Relaxed structures from a DFT study of these cases:
- a 2-atom Mo cluster on α-cristobalite SiO2(101) with 4.9 NH2 per nm²
- a single Mo adatom on α-cristobalite SiO2(101) with 4.9 NH2 per nm²
- a 3-atom Mo cluster on α-cristobalite SiO2(101) with 4.9 NH2 per nm²
- a 4-atom Mo cluster on α-cristobalite SiO2(101) with 4.9 NH2 per nm²
- a 5-atom Mo cluster on α-cristobalite SiO2(101) with 4.9 NH2 per nm²
- a 6-atom Mo cluster on α-cristobalite SiO2(101) with 4.9 NH2 per nm²

They can include metastable forms and reference structures, such as a clean host or a free molecule. Learned potentials proposed many of the starting structures, and made any amorphous part.

A slab (H24Mo6N8O56Si32), relaxed in r2SCAN+rVV10 with the first 40 atoms held:
126
Lattice="12.8567 0 0 -2.0524 12.6918 0 0 0 27.6" pbc="T T F"
H 7.08 2.814 2
H 3.353 5.987 2
H -0.375 9.16 2
H 8.755 12.333 2
H 1.73 0.184 2.474
H 10.859 3.357 2.474
H 7.132 6.53 2.474
H 3.405 9.703 2.474
O 5.86 1.102 3.332
O 2.133 4.275 3.332
O 11.262 7.448 3.332
O 7.535 10.621 3.332
Si 6.589 2.542 3.355
Si 2.862 5.715 3.355
Si -0.866 8.888 3.355
Si 8.264 12.061 3.355
Si 2.254 0.294 3.843
O 9.267 0.518 3.774
Si 11.383 3.467 3.843
O 5.539 3.691 3.774
Si 7.656 6.64 3.843
O 1.812 6.864 3.774
Si 3.929 9.813 3.843
O 10.941 10.037 3.774
O 0 2.816 3.898
O 9.129 5.989 3.898
O 5.402 9.162 3.898
O 1.675 12.335 3.898
Si 5.232 0.017 4.345
O 2.383 1.84 4.29
Si 1.505 3.19 4.345
O 11.512 5.013 4.29
Si 10.634 6.363 4.345
O 7.785 8.186 4.29
Si 6.907 9.536 4.345
O 4.058 11.359 4.29
O 7.806 2.578 4.414
O 4.078 5.75 4.414
O 0.351 8.923 4.414
O 9.48 12.096 4.414
Si 5.378 4.89 4.843
Si 1.65 8.068 4.845
Si 10.776 11.24 4.846
Si 9.103 1.72 4.852
O 10.409 2.673 4.865
O 6.679 5.847 4.862
O 2.953 9.021 4.865
O -0.773 12.191 4.866
O 5.245 0.628 5.84
O 1.529 3.806 5.84
O 10.68 6.983 5.838
O 6.958 10.164 5.835
O 5.183 4.26 6.311
O 1.447 7.495 6.339
O 10.548 10.67 6.336
O 8.896 1.16 6.352
O 5.484 8.529 7.242
Si 4.658 0.359 7.314
O 0.144 2.126 7.313
Si 0.914 3.546 7.305
O 9.289 5.291 7.277
Si 10.056 6.718 7.299
Si 6.325 9.914 7.297
O 1.803 11.647 7.327
O 3.619 1.541 7.7
O -0.098 4.737 7.69
O 9.016 7.893 7.665
O 5.343 11.134 7.668
Si 5.764 4.5 7.805
Si -1.744 10.812 7.842
Si 9.47 1.299 7.858
O 7.222 3.829 7.945
Si 1.987 7.65 7.853
O -0.276 10.144 7.925
O 10.937 0.634 7.952
O 5.905 6.089 8.046
O 3.453 6.994 8
O 9.606 2.855 8.307
Si 8.733 4.214 8.35
Si 4.989 7.392 8.28
O 2.121 9.198 8.311
O -1.596 12.358 8.308
O 5.845 0.386 8.402
Si 12.45 1.038 8.384
O 2.095 3.56 8.414
O 11.213 6.707 8.433
O 7.474 9.811 8.436
Si 1.231 10.549 8.373
Si 3.439 2.747 8.757
O 4.717 3.734 8.772
Si -0.307 5.881 8.823
O 0.965 6.882 8.828
Si 8.842 9.016 8.834
O 10.096 10.046 8.833
Si 5.125 12.253 8.835
O 8.474 0.531 8.866
N -0.213 1.699 9.944
N 5.155 7.995 9.914
N 8.892 4.892 9.954
H 9.101 5.895 9.967
H 5.88 8.707 10.021
N 1.368 11.176 9.96
H 12.318 2.65 10.092
H 4.295 8.435 10.237
H 0.787 11.978 10.169
N 3.349 2.222 10.407
N -0.529 5.159 10.357
N 8.797 8.305 10.365
N 4.909 11.548 10.36
H 9.642 4.429 10.467
H 12.377 1.129 10.735
H 3.918 1.416 10.662
H 1.281 10.508 10.715
H 3.956 11.461 10.686
H 2.413 2.114 10.785
H 0.331 4.893 10.827
H 8.038 7.737 10.757
H 11.768 5.687 11.015
H 9.313 8.734 11.118
H 5.521 11.818 11.114
Mo 4.685 3.822 11.485
Mo 7.155 4.89 11.489
Mo 5.528 6.378 11.521
Mo 6.186 3.372 13.2
Mo 4.154 5.263 13.246
Mo 6.298 5.513 13.997

A slab (H24Mo6N8O56Si32), relaxed in r2SCAN+rVV10 with the first 40 atoms held:
126
Lattice="12.8567 0 0 -2.0524 12.6918 0 0 0 27.6" pbc="T T F"
H 7.08 2.814 2
H 3.353 5.987 2
H -0.375 9.16 2
H 8.755 12.333 2
H 1.73 0.184 2.474
H 10.859 3.357 2.474
H 7.132 6.53 2.474
H 3.405 9.703 2.474
O 5.86 1.102 3.332
O 2.133 4.275 3.332
O 11.262 7.448 3.332
O 7.535 10.621 3.332
Si 6.589 2.542 3.355
Si 2.862 5.715 3.355
Si -0.866 8.888 3.355
Si 8.264 12.061 3.355
Si 2.254 0.294 3.843
O 9.267 0.518 3.774
Si 11.383 3.467 3.843
O 5.539 3.691 3.774
Si 7.656 6.64 3.843
O 1.812 6.864 3.774
Si 3.929 9.813 3.843
O 10.941 10.037 3.774
O 0 2.816 3.898
O 9.129 5.989 3.898
O 5.402 9.162 3.898
O 1.675 12.335 3.898
Si 5.232 0.017 4.345
O 2.383 1.84 4.29
Si 1.505 3.19 4.345
O 11.512 5.013 4.29
Si 10.634 6.363 4.345
O 7.785 8.186 4.29
Si 6.907 9.536 4.345
O 4.058 11.359 4.29
O 7.806 2.578 4.414
O 4.078 5.75 4.414
O 0.351 8.923 4.414
O 9.48 12.096 4.414
Si 9.105 1.72 4.848
Si 1.65 8.068 4.84
O 10.406 2.677 4.865
Si 5.376 4.892 4.852
O 6.681 5.846 4.866
O 2.956 9.018 4.865
Si 10.779 11.235 4.851
O -0.776 12.193 4.865
O 5.313 0.676 5.813
O 1.479 3.802 5.85
O 10.66 7 5.823
O 6.932 10.165 5.834
O 8.921 1.131 6.339
O 1.438 7.482 6.325
O 10.597 10.627 6.338
O 5.174 4.327 6.352
O 1.943 11.608 7.197
Si 4.712 0.367 7.273
O 9.389 5.262 7.333
Si 10.121 6.699 7.306
Si 6.396 9.873 7.324
O 0.183 2.119 7.4
Si 0.971 3.528 7.362
O 5.717 8.412 7.353
O 3.646 1.51 7.656
O 9.057 7.843 7.723
Si 9.518 1.251 7.837
Si 5.79 4.421 7.845
O 3.585 6.963 7.784
Si 2.119 7.627 7.783
Si -1.623 10.778 7.821
O 5.331 10.999 7.765
O 10.986 0.596 7.938
O 7.278 3.795 7.867
O -0.047 4.683 7.87
O -0.136 10.16 7.872
O 2.276 9.184 8.208
O -1.512 12.327 8.243
O 9.652 2.798 8.306
O 11.361 6.788 8.331
Si 1.385 10.529 8.275
O 5.898 0.395 8.376
Si 12.5 0.971 8.411
O 2.227 3.55 8.377
Si 8.782 4.16 8.357
O 5.908 5.953 8.369
Si 5.055 7.334 8.369
O 7.633 9.968 8.369
O 8.503 0.473 8.825
Si 3.505 2.653 8.809
O 4.841 3.576 8.845
Si -0.195 5.981 8.832
O 1.172 6.828 8.812
Si 8.897 9.056 8.775
O 10.248 9.961 8.829
Si 5.137 12.216 8.819
N 8.912 4.773 9.948
N 5.076 7.99 9.944
N 1.574 11.22 9.862
H 1.389 12.229 9.923
N -0.154 1.451 10.03
H 4.504 8.818 10.081
H 8.318 5.559 10.18
H 2.526 11.07 10.212
N 3.286 1.919 10.323
H 12.159 2.218 10.398
N 8.691 8.511 10.387
N 4.788 11.554 10.356
N -0.496 5.668 10.513
H 2.334 1.723 10.612
H -0.091 0.7 10.713
H 8.862 4.1 10.701
H 11.419 5.332 10.708
H 4.88 7.351 10.704
H 9.061 7.607 10.677
H 5.494 10.953 10.763
H 7.81 8.689 10.85
H 0.181 5.087 11.002
H 3.849 2.196 11.112
H 4.471 12.199 11.069
Mo 10.728 9.282 11.406
Mo 0.215 10.289 11.421
Mo -0.461 7.727 11.689
Mo 0.818 9.438 13.34
Mo -1.648 10.467 13.36
Mo -1.245 8.269 13.852

A slab (H24Mo6N8O56Si32), relaxed in r2SCAN+rVV10 with the first 40 atoms held:
126
Lattice="12.8567 0 0 -2.0524 12.6918 0 0 0 27.6" pbc="T T F"
H 7.08 2.814 2
H 3.353 5.987 2
H -0.375 9.16 2
H 8.755 12.333 2
H 1.73 0.184 2.474
H 10.859 3.357 2.474
H 7.132 6.53 2.474
H 3.405 9.703 2.474
O 5.86 1.102 3.332
O 2.133 4.275 3.332
O 11.262 7.448 3.332
O 7.535 10.621 3.332
Si 6.589 2.542 3.355
Si 2.862 5.715 3.355
Si -0.866 8.888 3.355
Si 8.264 12.061 3.355
Si 2.254 0.294 3.843
O 9.267 0.518 3.774
Si 11.383 3.467 3.843
O 5.539 3.691 3.774
Si 7.656 6.64 3.843
O 1.812 6.864 3.774
Si 3.929 9.813 3.843
O 10.941 10.037 3.774
O 0 2.816 3.898
O 9.129 5.989 3.898
O 5.402 9.162 3.898
O 1.675 12.335 3.898
Si 5.232 0.017 4.345
O 2.383 1.84 4.29
Si 1.505 3.19 4.345
O 11.512 5.013 4.29
Si 10.634 6.363 4.345
O 7.785 8.186 4.29
Si 6.907 9.536 4.345
O 4.058 11.359 4.29
O 7.806 2.578 4.414
O 4.078 5.75 4.414
O 0.351 8.923 4.414
O 9.48 12.096 4.414
Si 9.106 1.722 4.846
Si 5.378 4.892 4.829
Si 1.649 8.067 4.842
O 10.413 2.668 4.86
O 6.672 5.856 4.86
O 2.953 9.023 4.866
Si 10.777 11.24 4.855
O -0.771 12.19 4.866
O 5.205 0.682 5.819
O 1.584 3.815 5.832
O 6.943 10.206 5.828
O 10.652 6.891 5.872
O 8.934 1.104 6.327
O 5.192 4.248 6.29
O 1.455 7.494 6.336
O 10.581 10.681 6.359
Si 4.689 0.442 7.319
Si 0.994 3.617 7.317
O 5.576 8.597 7.324
Si 6.41 9.973 7.327
O 0.282 2.173 7.385
Si 10.116 6.676 7.392
O 1.858 11.724 7.385
O -0.014 4.824 7.641
O 9.318 5.326 7.629
Si 5.938 4.512 7.702
O 9.143 7.949 7.673
Si 9.613 1.382 7.774
O 3.702 1.624 7.828
O 7.335 3.764 7.798
Si 2.08 7.662 7.814
O 5.41 11.146 7.818
O 11.046 0.634 7.869
O 6.035 6.111 7.944
O 3.551 6.987 7.873
O -0.2 10.172 7.925
Si -1.678 10.832 7.857
O 9.776 2.914 8.147
Si 5.073 7.375 8.239
O 2.22 9.224 8.237
O 5.961 0.508 8.303
O -1.518 12.376 8.321
Si 12.526 1.062 8.394
O 2.208 3.697 8.409
O 11.36 6.8 8.44
O 7.603 9.948 8.416
Si 1.311 10.558 8.37
Si 8.74 4.133 8.689
O 8.599 0.654 8.843
Si 3.543 2.9 8.796
O 4.84 3.896 8.765
Si -0.185 5.931 8.828
Si 8.908 9.061 8.8
Si 5.225 12.417 8.788
O 1.126 6.899 8.859
O 10.188 10.061 8.886
N 5.289 7.786 9.895
N -0.217 1.703 9.964
N 1.471 11.132 9.981
H -0.396 2.697 10.079
H 5.451 8.755 10.134
H 0.842 11.887 10.226
N -0.269 5.185 10.345
N 8.536 8.261 10.289
N 3.599 2.556 10.502
N 4.938 12.247 10.478
H 4.687 7.358 10.59
H 9.249 7.608 10.617
H 12.233 1.192 10.734
Mo 7.084 6.101 10.714
H 1.415 10.425 10.703
H 3.919 1.635 10.782
Mo 7.367 2.01 10.826
H 4.008 11.963 10.764
Mo 5.7 3.683 10.905
H 11.706 5.159 10.865
H 2.775 2.798 11.039
H 0.498 5.374 10.973
H 8.279 8.847 11.076
H 5.638 11.845 11.087
Mo 8.703 4.493 11.192
N 10.301 5.063 12.248
Mo 6.364 5.091 12.668
H 10.411 5.978 12.67
Mo 7.5 2.886 12.808
H 10.867 4.402 12.77

A slab (H24Mo6N8O56Si32), relaxed in PBEsol with the first 40 atoms held:
126
Lattice="12.8567 0 0 -2.0524 12.6918 0 0 0 27.6" pbc="T T F"
H 7.08 2.814 2
H 3.353 5.987 2
H -0.375 9.16 2
H 8.755 12.333 2
H 1.73 0.184 2.474
H 10.859 3.357 2.474
H 7.132 6.53 2.474
H 3.405 9.703 2.474
O 5.86 1.102 3.332
O 2.133 4.275 3.332
O 11.262 7.448 3.332
O 7.535 10.621 3.332
Si 6.589 2.542 3.355
Si 2.862 5.715 3.355
Si -0.866 8.888 3.355
Si 8.264 12.061 3.355
Si 2.254 0.294 3.843
O 9.267 0.518 3.774
Si 11.383 3.467 3.843
O 5.539 3.691 3.774
Si 7.656 6.64 3.843
O 1.812 6.864 3.774
Si 3.929 9.813 3.843
O 10.941 10.037 3.774
O 0 2.816 3.898
O 9.129 5.989 3.898
O 5.402 9.162 3.898
O 1.675 12.335 3.898
Si 5.232 0.017 4.345
O 2.383 1.84 4.29
Si 1.505 3.19 4.345
O 11.512 5.013 4.29
Si 10.634 6.363 4.345
O 7.785 8.186 4.29
Si 6.907 9.536 4.345
O 4.058 11.359 4.29
O 7.806 2.578 4.414
O 4.078 5.75 4.414
O 0.351 8.923 4.414
O 9.48 12.096 4.414
Si 9.106 1.719 4.868
O 10.416 2.674 4.881
Si 5.38 4.889 4.856
O 6.685 5.847 4.879
Si 1.653 8.067 4.857
O 2.959 9.023 4.881
Si 10.779 11.239 4.862
O -0.767 12.192 4.882
O 6.964 10.155 5.848
O 5.233 0.625 5.851
O 1.533 3.801 5.85
O 10.691 6.972 5.852
O 5.175 4.265 6.334
O 8.902 1.177 6.384
O 1.448 7.501 6.361
O 10.553 10.683 6.367
Si 4.653 0.366 7.338
O 0.147 2.117 7.345
Si 0.913 3.544 7.321
O 9.274 5.287 7.301
Si 10.058 6.71 7.317
O 5.445 8.542 7.259
Si 6.321 9.91 7.316
O 1.786 11.654 7.374
O 3.615 1.557 7.734
O -0.109 4.74 7.693
O 9.02 7.901 7.663
O 5.353 11.153 7.677
Si 5.761 4.518 7.833
Si 9.465 1.319 7.906
Si 1.981 7.654 7.885
Si 11.1 10.819 7.889
O 10.932 0.644 8.023
O 7.211 3.817 7.976
O -0.287 10.139 7.999
O 5.926 6.113 8.061
O 3.446 6.982 8.053
Si 4.985 7.401 8.322
O 5.846 0.406 8.426
O 9.603 2.872 8.384
O 2.087 3.582 8.446
Si 8.715 4.231 8.402
O 2.124 9.202 8.362
Si 1.227 10.556 8.435
O -1.602 12.361 8.387
Si 12.451 1.055 8.451
O 11.199 6.698 8.479
O 7.451 9.788 8.483
Si 3.435 2.765 8.796
O 4.711 3.767 8.822
O 8.47 0.545 8.923
Si -0.309 5.869 8.851
O 0.957 6.887 8.869
Si 8.833 8.994 8.865
O 10.078 10.046 8.882
Si 5.122 12.256 8.862
N -0.189 1.742 10.003
N 8.859 4.941 10.002
H 9.066 5.96 10.001
N 5.173 8.023 9.954
H 5.921 8.733 10.032
N 1.397 11.175 10.029
H 12.363 2.715 10.131
H 0.834 12.003 10.234
H 4.314 8.495 10.27
N -0.502 5.125 10.388
N 8.791 8.242 10.386
N 4.87 11.528 10.379
N 3.335 2.27 10.464
H 9.613 4.478 10.53
H 3.911 1.466 10.746
H 3.889 11.444 10.657
H 12.371 1.187 10.806
H 2.379 2.164 10.826
H 7.997 7.699 10.792
H 1.266 10.498 10.782
H 0.384 4.925 10.864
H 11.754 5.629 11.045
H 9.325 8.665 11.144
H 5.449 11.818 11.164
Mo 4.659 3.877 11.484
Mo 7.135 4.937 11.5
Mo 5.515 6.432 11.533
Mo 6.149 3.422 13.196
Mo 4.135 5.314 13.245
Mo 6.27 5.554 14.004

A slab (H24Mo6N8O56Si32), relaxed in rev-vdW-DF2 with the first 40 atoms held:
126
Lattice="12.8567 0 0 -2.0524 12.6918 0 0 0 27.6" pbc="T T F"
H 7.08 2.814 2
H 3.353 5.987 2
H -0.375 9.16 2
H 8.755 12.333 2
H 1.73 0.184 2.474
H 10.859 3.357 2.474
H 7.132 6.53 2.474
H 3.405 9.703 2.474
O 5.86 1.102 3.332
O 2.133 4.275 3.332
O 11.262 7.448 3.332
O 7.535 10.621 3.332
Si 6.589 2.542 3.355
Si 2.862 5.715 3.355
Si -0.866 8.888 3.355
Si 8.264 12.061 3.355
Si 2.254 0.294 3.843
O 9.267 0.518 3.774
Si 11.383 3.467 3.843
O 5.539 3.691 3.774
Si 7.656 6.64 3.843
O 1.812 6.864 3.774
Si 3.929 9.813 3.843
O 10.941 10.037 3.774
O 0 2.816 3.898
O 9.129 5.989 3.898
O 5.402 9.162 3.898
O 1.675 12.335 3.898
Si 5.232 0.017 4.345
O 2.383 1.84 4.29
Si 1.505 3.19 4.345
O 11.512 5.013 4.29
Si 10.634 6.363 4.345
O 7.785 8.186 4.29
Si 6.907 9.536 4.345
O 4.058 11.359 4.29
O 7.806 2.578 4.414
O 4.078 5.75 4.414
O 0.351 8.923 4.414
O 9.48 12.096 4.414
Si 9.105 1.716 4.872
O 10.417 2.674 4.892
Si 5.379 4.886 4.861
O 6.687 5.848 4.889
Si 1.651 8.064 4.864
O 2.961 9.022 4.891
Si 10.778 11.236 4.866
O -0.765 12.192 4.892
O 6.96 10.168 5.848
O 5.245 0.634 5.851
O 1.53 3.813 5.851
O 10.682 6.986 5.851
O 5.17 4.249 6.336
O 8.888 1.149 6.38
O 1.436 7.478 6.362
O 10.539 10.656 6.362
Si 4.654 0.358 7.335
O 0.152 2.107 7.336
Si 0.908 3.545 7.323
O 9.29 5.272 7.3
Si 10.051 6.713 7.32
O 5.486 8.508 7.26
Si 6.32 9.909 7.318
O 1.811 11.627 7.353
O 3.59 1.533 7.722
O -0.129 4.729 7.709
O 8.991 7.886 7.685
O 5.315 11.127 7.689
Si 5.773 4.476 7.835
Si 9.48 1.278 7.894
Si 1.998 7.622 7.881
O -0.264 10.095 7.947
Si -1.734 10.788 7.874
O 10.948 0.591 7.981
O 7.229 3.773 7.966
O 3.465 6.937 8.015
O 5.949 6.07 8.095
Si 5.001 7.367 8.315
O 5.839 0.408 8.44
Si 12.464 1.018 8.424
O 9.637 2.838 8.363
Si 8.738 4.194 8.39
O 2.16 9.175 8.354
Si 1.245 10.523 8.411
O -1.559 12.338 8.355
O 2.086 3.582 8.45
O 11.203 6.719 8.476
O 7.461 9.819 8.482
Si 3.426 2.741 8.796
O 4.723 3.72 8.824
O 8.483 0.513 8.92
Si -0.317 5.871 8.864
O 0.976 6.862 8.879
Si 8.832 9.005 8.876
O 10.104 10.03 8.885
Si 5.114 12.245 8.874
N -0.204 1.683 9.994
N 8.869 4.887 10.003
H 9.079 5.901 10.009
N 5.142 7.985 9.958
N 1.371 11.146 10.011
H 12.314 2.639 10.145
H 5.867 8.711 10.067
H 0.773 11.946 10.222
H 4.266 8.429 10.263
N -0.537 5.141 10.407
N 8.786 8.275 10.41
N 4.883 11.526 10.402
N 3.321 2.215 10.457
H 9.623 4.424 10.529
H 3.887 1.395 10.712
H 3.916 11.439 10.716
H 12.379 1.1 10.785
H 2.367 2.103 10.817
H 8.004 7.723 10.809
H 1.279 10.462 10.763
H 0.336 4.899 10.886
H 11.739 5.665 11.063
H 9.315 8.703 11.167
H 5.489 11.806 11.169
Mo 4.651 3.814 11.545
Mo 7.135 4.886 11.549
Mo 5.504 6.384 11.581
Mo 6.154 3.358 13.265
Mo 4.117 5.262 13.313
Mo 6.263 5.502 14.08
